Relaxed surfaces of Zr5NbC6 (C2/m)

Miller indices refer to the conventional cell with roughly a = 5.7 Å, b = 9.9 Å, c = 5.7 Å, beta = 109.5°. A slab's termination, or an adsorbate's site, needn't be the most stable one. Unless it was free, the lattice is the bulk crystal's, which may come from another functional.

A (10-1) slab (24 C, 4 Nb and 20 Zr atoms), relaxed in r2SCAN:
48
Lattice="6.6023 0 0 0 9.9028 0 0 0 22.0892" pbc="T T F"
C 3.312 0 7.517
C 0.043 3.346 7.545
C 0.043 6.557 7.545
C 6.595 0 7.613
Zr 1.65 1.671 7.611
Zr 4.953 1.654 7.614
C 3.26 3.348 7.555
Zr 4.951 4.951 7.628
C 3.26 6.554 7.555
Zr 1.65 8.232 7.611
Zr 4.953 8.249 7.614
Nb 1.652 4.951 7.751
C 4.98 1.625 9.85
C 1.654 4.951 9.83
C 4.98 8.278 9.85
Nb 0.006 0 9.867
Zr 3.3 0 9.878
C 1.621 1.617 9.853
Zr 3.314 3.29 9.905
Zr 6.591 3.297 9.902
C 4.95 4.951 9.906
Zr 3.314 6.613 9.905
Zr 6.591 6.606 9.902
C 1.621 8.286 9.853
C 0.004 0 12.183
Zr 1.64 1.661 12.184
Zr 4.964 1.654 12.188
C 3.332 3.334 12.236
C 6.576 3.326 12.24
Zr 1.654 4.951 12.212
Nb 4.947 4.951 12.222
C 3.332 6.569 12.236
C 6.576 6.577 12.24
Zr 1.64 8.242 12.184
Zr 4.964 8.248 12.188
C 3.3 0 12.259
Nb 3.302 0 14.338
Zr 0.003 0 14.461
C 1.694 1.603 14.534
C 4.911 1.606 14.544
Zr 0.001 3.298 14.475
Zr 3.304 3.28 14.478
C 4.961 4.951 14.476
Zr 0.001 6.605 14.475
Zr 3.304 6.623 14.478
C 1.694 8.3 14.534
C 4.911 8.297 14.544
C 1.642 4.951 14.572

A (10-1) slab with O added as an adsorbate (24 C, 4 Nb, 1 O and 20 Zr atoms), relaxed in r2SCAN with the first 24 atoms held:
49
Lattice="6.6023 0 0 0 9.9028 0 0 0 22.0892" pbc="T T F"
C 3.312 0 6.267
C 0.043 3.346 6.295
C 3.26 3.348 6.305
C 0.043 6.557 6.295
C 3.26 6.554 6.305
C 6.595 0 6.363
Zr 1.65 1.671 6.361
Zr 4.953 1.654 6.364
Zr 4.951 4.951 6.378
Zr 1.65 8.232 6.361
Zr 4.953 8.249 6.364
Nb 1.652 4.951 6.501
Nb 0.006 0 8.617
Zr 3.3 0 8.628
C 1.621 1.617 8.603
C 4.98 1.625 8.6
C 1.654 4.951 8.58
C 1.621 8.286 8.603
C 4.98 8.278 8.6
Zr 3.314 3.29 8.655
Zr 6.591 3.297 8.652
C 4.95 4.951 8.656
Zr 3.314 6.613 8.655
Zr 6.591 6.606 8.652
C 0.002 0.003 10.94
Zr 1.638 1.665 10.934
Zr 1.642 8.231 10.912
Zr 4.966 8.252 10.924
Zr 4.961 1.676 10.954
C 3.326 3.33 10.985
C 6.58 3.32 10.988
Zr 1.653 4.946 10.958
Nb 4.945 4.942 10.995
C 3.325 6.566 10.975
C 6.582 6.577 10.98
C 3.301 9.901 11.005
Nb 3.265 9.837 13.072
C 4.961 5.027 13.162
Zr 3.31 6.609 13.211
Zr 6.596 6.602 13.21
Zr 0.039 9.863 13.188
C 1.68 1.608 13.283
Zr 0.008 3.303 13.273
Zr 3.292 3.285 13.276
C 1.64 4.92 13.314
C 1.704 8.31 13.294
C 4.908 8.274 13.269
C 4.893 1.543 13.408
O 4.951 2.458 14.473

A (10-1) slab with O added as an adsorbate (24 C, 4 Nb, 1 O and 20 Zr atoms), relaxed in r2SCAN with the first 24 atoms held:
49
Lattice="6.6023 0 0 0 9.9028 0 0 0 22.0892" pbc="T T F"
C 3.312 0 6.267
C 0.043 3.346 6.295
C 3.26 3.348 6.305
C 0.043 6.557 6.295
C 3.26 6.554 6.305
C 6.595 0 6.363
Zr 1.65 1.671 6.361
Zr 4.953 1.654 6.364
Zr 4.951 4.951 6.378
Zr 1.65 8.232 6.361
Zr 4.953 8.249 6.364
Nb 1.652 4.951 6.501
Nb 0.006 0 8.617
Zr 3.3 0 8.628
C 1.621 1.617 8.603
C 4.98 1.625 8.6
C 1.654 4.951 8.58
C 1.621 8.286 8.603
C 4.98 8.278 8.6
Zr 3.314 3.29 8.655
Zr 6.591 3.297 8.652
C 4.95 4.951 8.656
Zr 3.314 6.613 8.655
Zr 6.591 6.606 8.652
C 0.007 0 10.939
Zr 1.643 1.682 10.95
Zr 4.965 1.656 10.94
Zr 1.637 8.242 10.921
Zr 4.963 8.236 10.914
C 3.339 3.327 10.983
C 6.572 3.319 10.986
Zr 1.654 4.945 10.97
Nb 4.947 4.943 10.964
C 3.337 6.562 10.972
C 6.574 6.574 10.977
C 3.299 9.897 11.004
Nb 3.341 9.828 13.072
C 4.964 4.92 13.219
Zr 0.009 6.595 13.209
Zr 3.296 6.601 13.21
Zr 6.566 9.86 13.187
C 4.925 1.607 13.291
Zr 3.312 3.283 13.272
Zr 6.598 3.3 13.268
C 1.643 5.036 13.261
C 1.7 8.282 13.258
C 4.899 8.311 13.304
C 1.707 1.547 13.395
O 1.656 2.437 14.472

A (10-1) slab with OH added as an adsorbate (24 C, 1 H, 4 Nb, 1 O and 20 Zr atoms), relaxed in r2SCAN with the first 24 atoms held:
50
Lattice="6.6023 0 0 0 9.9028 0 0 0 22.0892" pbc="T T F"
C 3.312 0 6.267
C 0.043 3.346 6.295
C 3.26 3.348 6.305
C 0.043 6.557 6.295
C 3.26 6.554 6.305
C 6.595 0 6.363
Zr 1.65 1.671 6.361
Zr 4.953 1.654 6.364
Zr 4.951 4.951 6.378
Zr 1.65 8.232 6.361
Zr 4.953 8.249 6.364
Nb 1.652 4.951 6.501
Nb 0.006 0 8.617
Zr 3.3 0 8.628
C 1.621 1.617 8.603
C 4.98 1.625 8.6
C 1.654 4.951 8.58
C 1.621 8.286 8.603
C 4.98 8.278 8.6
Zr 3.314 3.29 8.655
Zr 6.591 3.297 8.652
C 4.95 4.951 8.656
Zr 3.314 6.613 8.655
Zr 6.591 6.606 8.652
Zr 1.64 1.661 10.929
Zr 4.966 1.653 10.911
C 0.014 9.899 10.919
C 3.317 3.324 10.976
C 6.591 3.314 10.978
Zr 1.654 4.963 10.989
Nb 4.944 4.985 11.02
C 3.339 6.563 11.009
C 6.572 6.574 11.014
Zr 1.638 8.218 10.957
Zr 4.961 8.232 10.959
C 3.295 9.9 10.99
Nb 3.33 0.005 13.07
C 4.961 4.83 13.106
Zr 0.008 0.01 13.186
Zr 3.304 3.263 13.215
Zr 6.597 3.278 13.211
C 4.886 8.452 13.196
C 1.685 1.616 13.263
C 4.911 1.615 13.266
C 1.642 4.986 13.337
C 1.685 8.264 13.309
Zr 3.344 6.617 13.387
Zr 6.569 6.589 13.382
O 4.964 6.585 15.013
H 4.959 7.439 15.464

A (10-1) slab with OH added as an adsorbate (24 C, 1 H, 4 Nb, 1 O and 20 Zr atoms), relaxed in r2SCAN with the first 24 atoms held:
50
Lattice="6.6023 0 0 0 9.9028 0 0 0 22.0892" pbc="T T F"
C 3.312 0 6.267
C 0.043 3.346 6.295
C 3.26 3.348 6.305
C 0.043 6.557 6.295
C 3.26 6.554 6.305
C 6.595 0 6.363
Zr 1.65 1.671 6.361
Zr 4.953 1.654 6.364
Zr 4.951 4.951 6.378
Zr 1.65 8.232 6.361
Zr 4.953 8.249 6.364
Nb 1.652 4.951 6.501
Nb 0.006 0 8.617
Zr 3.3 0 8.628
C 1.621 1.617 8.603
C 4.98 1.625 8.6
C 1.654 4.951 8.58
C 1.621 8.286 8.603
C 4.98 8.278 8.6
Zr 3.314 3.29 8.655
Zr 6.591 3.297 8.652
C 4.95 4.951 8.656
Zr 3.314 6.613 8.655
Zr 6.591 6.606 8.652
Zr 1.642 1.661 10.929
Zr 4.965 1.655 10.933
C 3.342 6.556 10.941
C 0.005 9.901 10.918
C 3.329 3.341 10.989
C 6.584 3.316 10.98
Zr 1.666 4.966 10.987
Nb 4.912 4.984 11.002
C 6.575 6.581 11.001
Zr 1.653 8.222 10.953
Zr 4.948 8.23 10.96
C 3.299 9.898 11.006
Nb 3.303 0.01 13.086
Zr 0.001 3.303 13.218
Zr 3.302 3.275 13.234
C 4.976 4.936 13.195
Zr 6.597 6.604 13.236
Zr 0.002 9.896 13.203
C 1.698 1.603 13.271
C 4.902 1.606 13.28
C 1.612 4.934 13.302
C 1.68 8.318 13.275
C 4.921 8.323 13.281
Zr 3.297 6.633 13.574
O 3.368 6.588 15.542
H 3.626 7.028 16.349
